Relaxed structures: LaGa0.75Sc0.25O3/SrSnO3 on SrHf0.5Ge0.5O3(001)

Each layer is strained to the substrate's lattice, and an alloy is one ordered cell. In a superlattice, the layers' middles were held while the interfaces relaxed.

Bulk LaGa0.75Sc0.25O3, strained in its (001) plane, started from a⁻a⁻c⁺ tilts (LaGa0.75Sc0.25O3), relaxed in r2SCAN:
{"group": "P-1", "cell": {"a": 5.579, "b": 5.579, "c": 7.858, "alpha": 90.04, "beta": 90.1, "gamma": 90.0}, "sites": [["Ga", "1a", 0, 0, 0], ["Ga", "1b", 0, 0, 0.5], ["Ga", "1e", 0.5, 0.5, 0], ["La", "2i", 0.0053, 0.5302, 0.7538], ["La", "2i", 0.4923, 0.0263, 0.7548], ["O", "2i", 0.0785, 0.0154, 0.2467], ["O", "2i", 0.2051, 0.282, 0.5398], ["O", "2i", 0.2238, 0.2756, 0.959], ["O", "2i", 0.2747, 0.7766, 0.9591], ["O", "2i", 0.2796, 0.7938, 0.5404], ["O", "2i", 0.4265, 0.5128, 0.2416], ["Sc", "1h", 0.5, 0.5, 0.5]]}

Bulk LaGa0.75Sc0.25O3, strained in its (001) plane, started from a⁻a⁻c⁻ tilts (LaGa0.75Sc0.25O3), relaxed in r2SCAN:
{"group": "P-1", "cell": {"a": 5.579, "b": 5.579, "c": 7.858, "alpha": 90.03, "beta": 90.1, "gamma": 90.0}, "sites": [["Ga", "1a", 0, 0, 0], ["Ga", "1b", 0, 0, 0.5], ["Ga", "1e", 0.5, 0.5, 0], ["La", "2i", 0.0053, 0.5302, 0.7539], ["La", "2i", 0.4924, 0.0262, 0.7548], ["O", "2i", 0.0785, 0.0153, 0.2468], ["O", "2i", 0.2051, 0.2821, 0.5397], ["O", "2i", 0.2242, 0.2752, 0.959], ["O", "2i", 0.2743, 0.7763, 0.959], ["O", "2i", 0.2797, 0.7939, 0.5404], ["O", "2i", 0.4265, 0.5127, 0.2417], ["Sc", "1h", 0.5, 0.5, 0.5]]}

A superlattice of the two layers (8 Ga, 11 La, 72 O, 3 Sc, 13 Sn and 13 Sr atoms), relaxed in r2SCAN:
120
Lattice="5.579 0 0 0 5.579 0 -0.0378 -0.0169 48.6642" pbc="T T T"
O 4.019 1.167 0.236
O 4.393 3.996 0.242
O 0.395 0.072 1.937
La 5.548 2.569 1.931
O 2.414 2.828 1.92
La 2.798 5.419 1.923
O 3.997 1.125 3.616
O 4.439 3.974 3.625
Ga 5.566 5.559 3.917
Sc 2.792 2.777 3.951
O 1.129 1.569 4.229
O 1.567 4.425 4.234
La 2.739 0.136 5.933
La 0.022 2.951 5.925
O 5.135 5.481 5.916
O 3.188 2.709 5.964
O 1.235 1.532 7.536
O 1.519 4.327 7.536
Ga 2.776 2.784 7.858
Ga 5.565 5.573 7.858
O 4.032 1.24 8.179
O 4.316 4.036 8.18
O 0.421 0.079 9.797
La 5.532 2.614 9.792
O 2.363 2.854 9.757
La 2.815 5.425 9.785
O 3.999 1.142 11.469
O 4.414 3.997 11.474
Sc 2.769 2.781 11.787
Ga 5.558 5.57 11.787
O 1.123 1.565 12.099
O 1.539 4.42 12.104
La 2.723 0.137 13.789
O 3.175 2.708 13.817
La 0.006 2.948 13.781
O 5.117 5.483 13.777
O 1.219 1.533 15.384
O 1.505 4.326 15.393
Ga 5.549 -0.002 15.71
Ga 2.765 2.782 15.712
O 4.016 1.238 16.03
O 4.299 4.039 16.035
O 0.4 0.086 17.636
La 5.523 2.63 17.648
O 2.361 2.841 17.604
La 2.8 5.432 17.649
O 4.005 1.167 19.334
O 4.375 4.018 19.353
Ga 5.555 0.004 19.616
Sc 2.735 2.781 19.634
O 1.086 1.581 19.912
O 1.466 4.372 19.886
La 5.556 2.983 21.532
Sr 2.715 0.133 21.571
O 3.117 2.758 21.696
O 5.22 5.47 21.667
O 1.047 1.713 23.445
O 1.624 4.461 23.499
Sn 5.514 0.017 23.701
Sn 2.771 2.796 23.72
O 3.829 1.091 23.927
O 4.464 3.876 23.916
O 0.168 0.034 25.775
Sr 5.558 2.746 25.801
O 2.545 2.793 25.783
Sr 2.73 5.528 25.801
O 4.444 1.669 27.79
O 3.855 4.454 27.774
O 1.685 1.047 27.945
Sn 2.74 2.762 27.86
O 1.034 3.84 27.932
Sn 5.555 5.555 27.856
O 5.481 -0.011 29.934
Sr 5.523 2.749 29.942
O 2.811 2.789 29.935
Sr 2.775 5.534 29.943
O 3.826 1.058 32.015
O 1.037 1.699 32.015
Sn 2.752 2.773 32.015
O 4.467 3.848 32.015
O 1.677 4.488 32.015
Sn 5.541 5.563 32.015
O 2.752 2.773 34.096
Sr 5.541 2.773 34.096
Sr 2.752 5.563 34.096
O 5.541 5.563 34.096
O 1.677 1.058 36.177
O 4.467 1.699 36.177
Sn 2.752 2.773 36.177
O 1.037 3.848 36.177
O 3.826 4.488 36.177
Sn 5.541 5.563 36.177
O 2.752 2.773 38.258
Sr 5.541 2.773 38.258
Sr 2.752 5.563 38.258
O 5.541 5.563 38.258
Sn 5.546 -0.011 40.346
O 1.031 1.706 40.308
Sn 2.746 2.778 40.335
O 1.681 4.495 40.309
O 3.832 1.068 40.361
O 4.459 3.858 40.362
Sr 2.727 0.011 42.415
Sr -0.018 2.802 42.416
O 2.65 2.758 42.409
O 0.061 5.551 42.426
O 4.468 1.703 44.389
O 3.821 4.489 44.384
Sn 5.525 -0.013 44.525
Sn 2.764 2.776 44.474
O 1.653 1.086 44.601
O 1.064 3.871 44.598
O 2.989 2.75 46.543
Sr 2.762 -0.016 46.568
Sr 5.537 2.781 46.572
O 5.305 5.527 46.592
O 1.099 1.561 48.426
O 1.568 4.405 48.428
Sn 2.728 2.746 48.551
Ga -0.005 5.525 48.554
